Relaxed structures: Pnma YAlO3(001) on Fd-3m Si(110)

1 cell of YAlO3(001) on 2 of Si(110), with [100] along [001]; the film is strained by +4.4% and +2.3% in the plane and −2.2% along its normal. The learned potential PET-MAD placed the film on the substrate, for up to three pairs of terminations. DFT then relaxed up to 6 Å on each side of the interface, with the rest of the substrate held and the rest of the film rigid, and the same atoms of each slab alone.

The interface (14 Al, 4 H, 42 O, 48 Si and 14 Y atoms), relaxed in r2SCAN+rVV10:
122
Lattice="0 5.431 0 -7.6806 0 0 0 0 56" pbc="T T F"
H -7.673 2.223 7.56
H -3.832 2.223 7.56
H -5.749 4.58 7.56
H -1.909 4.58 7.56
Si -5.753 0.02 8.775
Si -1.913 0.02 8.775
Si -7.672 1.355 8.777
Si -3.832 1.355 8.777
Si -7.675 2.723 10.676
Si -3.835 2.723 10.676
Si -5.754 4.077 10.675
Si -1.914 4.077 10.675
Si -5.758 0.004 12.59
Si -1.918 0.004 12.59
Si -7.677 1.359 12.588
Si -3.836 1.359 12.588
Si -3.84 2.716 14.503
Si 0 2.716 14.503
Si -5.76 4.073 14.503
Si -1.92 4.073 14.503
Si -5.76 0 16.423
Si -1.92 0 16.423
Si -3.84 1.358 16.423
Si 0 1.358 16.423
Si -3.84 2.716 18.343
Si 0 2.716 18.343
Si -5.76 4.073 18.343
Si -1.92 4.073 18.343
Si -5.76 0 20.264
Si -1.92 0 20.264
Si -3.84 1.358 20.264
Si 0 1.358 20.264
Si -3.84 2.716 22.184
Si 0 2.716 22.184
Si -5.76 4.073 22.184
Si -1.92 4.073 22.184
Si -5.76 0 24.104
Si -1.92 0 24.104
Si -3.84 1.358 24.104
Si 0 1.358 24.104
Si -3.84 2.716 26.031
Si 0 2.717 26.031
Si -5.76 4.074 26.018
Si -1.92 4.077 26.032
Si -7.673 1.343 27.948
Si -3.849 1.342 27.949
Si -5.761 5.397 27.951
Si -1.92 5.425 27.96
Si -3.831 2.78 29.809
Si -0.013 2.78 29.809
Si -5.762 4.204 29.979
Si -1.922 4.19 29.962
O -3.752 1.856 31.314
O -0.092 1.856 31.314
Y -1.922 0.64 32.316
Y -5.763 0.757 32.3
O -5.763 3.041 32.561
Al -3.843 3.179 32.619
Al -0.002 3.18 32.619
O -1.923 3.088 32.88
O -7.512 4.902 33.242
O -4.014 4.902 33.241
O -7.497 2.038 34.045
O -4.029 2.038 34.046
O -1.923 0.491 34.596
Al -3.816 0.387 34.932
Al -0.03 0.388 34.933
Y -5.763 3.382 34.875
Y -1.922 2.742 35.106
O -5.763 0.219 35.278
O -3.53 4.188 35.946
O -0.314 4.188 35.948
O -3.507 1.445 36.504
O -0.34 1.446 36.503
O -5.76 2.933 37.045
Y -1.925 0.033 37.377
Al -3.843 3.067 37.476
Al -0.003 3.067 37.477
Y -5.762 0.672 37.578
O -1.925 3.201 37.908
O -7.325 4.667 38.509
O -4.201 4.672 38.505
O -7.326 1.951 38.973
O -4.2 1.957 38.977
O -1.925 0.482 39.574
Y -5.76 3.387 39.904
Al -3.844 0.352 40.005
Al -0.003 0.351 40.005
Y -1.924 2.747 40.103
O -5.758 0.219 40.435
O -3.486 4.177 41.032
O -0.36 4.184 41.036
O -3.486 1.462 41.502
O -0.362 1.469 41.5
O -5.76 2.933 42.1
Y -1.925 0.033 42.432
Al -3.843 3.067 42.531
Al -0.003 3.067 42.532
Y -5.762 0.672 42.632
O -1.925 3.201 42.962
O -7.312 4.686 43.52
O -4.213 4.687 43.519
O -7.318 1.943 44.036
O -4.209 1.943 44.038
O -1.923 0.503 44.648
Y -5.763 3.369 44.952
Al -7.678 0.351 45.061
Al -3.848 0.351 45.062
Y -1.924 2.718 45.196
O -5.763 0.18 45.499
O -3.549 4.15 45.941
O -0.298 4.151 45.941
O -3.539 1.461 46.643
O -0.309 1.461 46.64
O -5.765 2.814 47.336
Al -3.812 3.193 47.471
Al -0.031 3.193 47.469
Y -1.921 5.422 47.626
Y -5.762 0.403 47.694
O -1.923 3.155 47.789
O -7.522 4.733 48.44
O -4.001 4.732 48.442

The strained slab of Pnma YAlO3(001) alone (14 Al, 42 O and 14 Y atoms), relaxed in r2SCAN+rVV10:
70
Lattice="0 5.431 0 -7.6806 0 0 0 0 30.24" pbc="T T F"
O -3.682 1.395 6.69
O -0.165 1.395 6.69
O -5.764 2.959 7.34
Y -1.923 0.283 7.428
Y -5.764 0.699 7.496
Al -7.657 2.921 7.664
Al -3.87 2.921 7.663
O -1.923 3.304 7.798
O -7.377 4.659 8.475
O -4.151 4.66 8.475
O -7.392 1.973 9.191
O -4.135 1.973 9.191
O -1.924 0.506 9.619
Y -5.763 3.406 9.937
Al -3.838 0.338 10.064
Al -0.009 0.338 10.065
Y -1.923 2.745 10.182
O -5.764 0.19 10.467
O -3.484 4.176 11.078
O -0.363 4.176 11.079
O -3.473 1.435 11.6
O -0.376 1.436 11.599
O -5.761 2.921 12.162
Y -1.926 0.021 12.494
Al -3.844 3.054 12.593
Al -0.004 3.055 12.594
Y -5.763 0.659 12.694
O -1.926 3.189 13.024
O -7.326 4.654 13.625
O -4.202 4.66 13.621
O -7.327 1.939 14.089
O -4.201 1.945 14.094
O -1.926 0.47 14.69
Y -5.761 3.375 15.021
Al -3.845 0.34 15.122
Al -0.004 0.339 15.122
Y -1.924 2.735 15.22
O -5.759 0.207 15.552
O -3.487 4.165 16.148
O -0.361 4.172 16.152
O -3.487 1.45 16.619
O -0.363 1.457 16.617
O -5.761 2.921 17.217
Y -1.926 0.021 17.548
Al -3.844 3.054 17.647
Al -0.004 3.055 17.648
Y -5.763 0.659 17.749
O -1.926 3.189 18.079
O -7.313 4.674 18.637
O -4.213 4.675 18.636
O -7.319 1.93 19.153
O -4.21 1.931 19.155
O -1.924 0.491 19.764
Y -5.764 3.357 20.069
Al -7.679 0.339 20.177
Al -3.849 0.339 20.179
Y -1.925 2.706 20.312
O -5.763 0.168 20.616
O -3.55 4.137 21.058
O -0.299 4.138 21.058
O -3.54 1.449 21.76
O -0.31 1.449 21.757
O -5.766 2.801 22.453
Al -3.812 3.181 22.587
Al -0.032 3.181 22.586
Y -1.922 5.41 22.743
Y -5.763 0.391 22.811
O -1.924 3.143 22.905
O -7.523 4.72 23.557
O -4.002 4.72 23.559

The interface (14 Al, 4 H, 42 O, 48 Si and 14 Y atoms), relaxed in r2SCAN+rVV10:
122
Lattice="0 5.431 0 -7.6806 0 0 0 0 56" pbc="T T F"
H -7.673 2.223 7.466
H -3.832 2.223 7.466
H -5.749 4.58 7.466
H -1.909 4.58 7.466
Si -5.753 0.02 8.682
Si -1.913 0.02 8.682
Si -7.672 1.355 8.683
Si -3.832 1.355 8.683
Si -7.675 2.723 10.582
Si -3.835 2.723 10.582
Si -5.754 4.077 10.581
Si -1.914 4.077 10.581
Si -5.758 0.004 12.496
Si -1.918 0.004 12.496
Si -7.677 1.359 12.495
Si -3.836 1.359 12.495
Si -3.84 2.716 14.409
Si 0 2.716 14.409
Si -5.76 4.073 14.409
Si -1.92 4.073 14.409
Si -5.76 0 16.33
Si -1.92 0 16.33
Si -3.84 1.358 16.33
Si 0 1.358 16.33
Si -3.84 2.716 18.25
Si 0 2.716 18.25
Si -5.76 4.073 18.25
Si -1.92 4.073 18.25
Si -5.76 0 20.17
Si -1.92 0 20.17
Si -3.84 1.358 20.17
Si 0 1.358 20.17
Si -3.84 2.716 22.09
Si 0 2.716 22.09
Si -5.76 4.073 22.09
Si -1.92 4.073 22.09
Si -5.76 0 24.01
Si -1.92 0 24.01
Si -3.84 1.358 24.01
Si 0 1.358 24.01
Si -3.827 2.702 25.936
Si -0.007 2.751 25.889
Si -5.744 4.07 25.946
Si -1.932 4.092 25.958
Si -0.002 1.342 27.74
Si -5.752 0.02 27.854
Si -3.843 1.359 27.861
Si -1.903 5.427 27.925
Si -7.46 2.691 29.599
Si -3.91 2.633 29.797
Si -2 3.94 29.779
Si -5.792 4.257 29.863
O -7.085 1.755 30.946
O -2.163 4.612 31.358
Al -6.298 0.734 32.25
O -4.414 0.518 32.322
Y -0.609 3.058 32.383
Y -4.384 3.671 32.437
Al -2.545 0.589 32.487
O -0.698 0.808 32.833
O -6.079 2.295 33.313
O -2.752 2.302 33.294
O -6.201 4.918 33.751
O -2.799 4.919 33.95
O -0.603 3.427 34.561
Y -4.525 0.909 34.723
Al -6.378 3.331 34.862
Al -2.515 3.313 34.909
Y -0.605 0.272 34.972
O -4.451 3.184 35.227
O -6.68 1.695 35.87
O -2.186 1.706 35.886
O -6.676 4.426 36.366
O -2.18 4.4 36.421
O -4.435 0.464 36.953
Y -0.6 2.995 37.285
Al -6.359 0.599 37.384
Al -2.518 0.598 37.383
Y -4.437 3.634 37.485
O -0.6 0.732 37.815
O -6 2.198 38.416
O -2.876 2.203 38.412
O -6.001 4.913 38.88
O -2.875 4.92 38.884
O -0.6 3.445 39.481
Y -4.435 0.918 39.811
Al -6.358 3.314 39.913
Al -2.519 3.314 39.912
Y -0.598 0.279 40.01
O -4.433 3.182 40.343
O -6.716 1.716 40.943
O -2.161 1.708 40.939
O -6.717 4.431 41.408
O -2.161 4.425 41.41
O -4.435 0.464 42.007
Y -0.6 2.995 42.339
Al -6.359 0.599 42.439
Al -2.518 0.598 42.438
Y -4.437 3.634 42.54
O -0.6 0.732 42.869
O -6.007 2.203 43.479
O -2.897 2.187 43.459
O -5.968 4.904 43.909
O -2.882 4.924 44.021
O -0.681 3.466 44.478
Al -6.405 3.306 44.948
Al -2.499 3.26 44.926
Y -0.575 0.346 45.044
Y -4.481 0.882 45.029
O -4.363 3.177 45.488
O -2.139 1.71 45.991
O -6.694 1.818 46.025
O -6.902 4.486 46.233
O -2.142 4.506 46.896
O -4.596 0.42 47.295
Al -6.363 0.072 47.586
Al -2.141 0.776 47.574
Y -0.333 3.021 47.641
Y -4.111 3.442 47.687
O -0.312 0.763 48.014
O -2.518 2.201 48.542
O -6.147 3.934 48.543

The strained slab of Pnma YAlO3(001) alone (14 Al, 42 O and 14 Y atoms), relaxed in r2SCAN+rVV10:
70
Lattice="0 5.431 0 -7.6806 0 0 0 0 30.72" pbc="T T F"
O -6.562 2.716 6.743
O -2.518 4.445 6.732
O -4.722 0.447 7.255
Y -0.918 3.219 7.582
Y -4.691 3.627 7.636
Al -2.887 0.433 7.701
Al -6.349 1.149 7.681
O -0.427 0.777 7.971
O -2.882 2.131 8.368
O -5.808 2.148 9.044
O -6.016 4.819 9.249
O -2.891 4.929 9.28
O -0.666 3.463 9.781
Y -0.538 0.326 10.239
Y -4.455 0.861 10.234
Al -6.302 3.336 10.325
Al -2.528 3.38 10.349
O -4.346 3.173 10.786
O -2.147 1.717 11.244
O -6.738 1.735 11.357
O -6.701 4.439 11.79
O -2.13 4.458 11.808
O -4.426 0.479 12.402
Y -0.591 3.01 12.734
Al -6.35 0.614 12.834
Al -2.509 0.614 12.833
Y -4.428 3.649 12.934
O -0.592 0.748 13.264
O -5.992 2.213 13.865
O -2.867 2.219 13.861
O -5.993 4.928 14.329
O -2.867 4.935 14.334
O -0.592 3.46 14.93
Y -4.426 0.934 15.261
Al -6.35 3.329 15.362
Al -2.51 3.33 15.362
Y -0.59 0.294 15.46
O -4.425 3.197 15.792
O -6.707 1.731 16.392
O -2.153 1.724 16.389
O -6.709 4.447 16.857
O -2.152 4.44 16.859
O -4.426 0.479 17.457
Y -0.591 3.01 17.788
Al -6.35 0.614 17.888
Al -2.509 0.614 17.887
Y -4.428 3.649 17.989
O -0.592 0.748 18.319
O -5.998 2.218 18.928
O -2.888 2.203 18.909
O -5.959 4.919 19.358
O -2.874 4.939 19.47
O -0.672 3.481 19.928
Al -6.396 3.321 20.397
Al -2.491 3.275 20.376
Y -0.566 0.361 20.494
Y -4.472 0.897 20.478
O -4.355 3.192 20.937
O -2.131 1.725 21.441
O -6.686 1.833 21.474
O -6.894 4.501 21.683
O -2.133 4.521 22.345
O -4.588 0.435 22.744
Al -6.354 0.087 23.035
Al -2.133 0.791 23.024
Y -0.325 3.037 23.09
Y -4.103 3.457 23.136
O -0.303 0.778 23.463
O -2.51 2.216 23.992
O -6.139 3.95 23.992
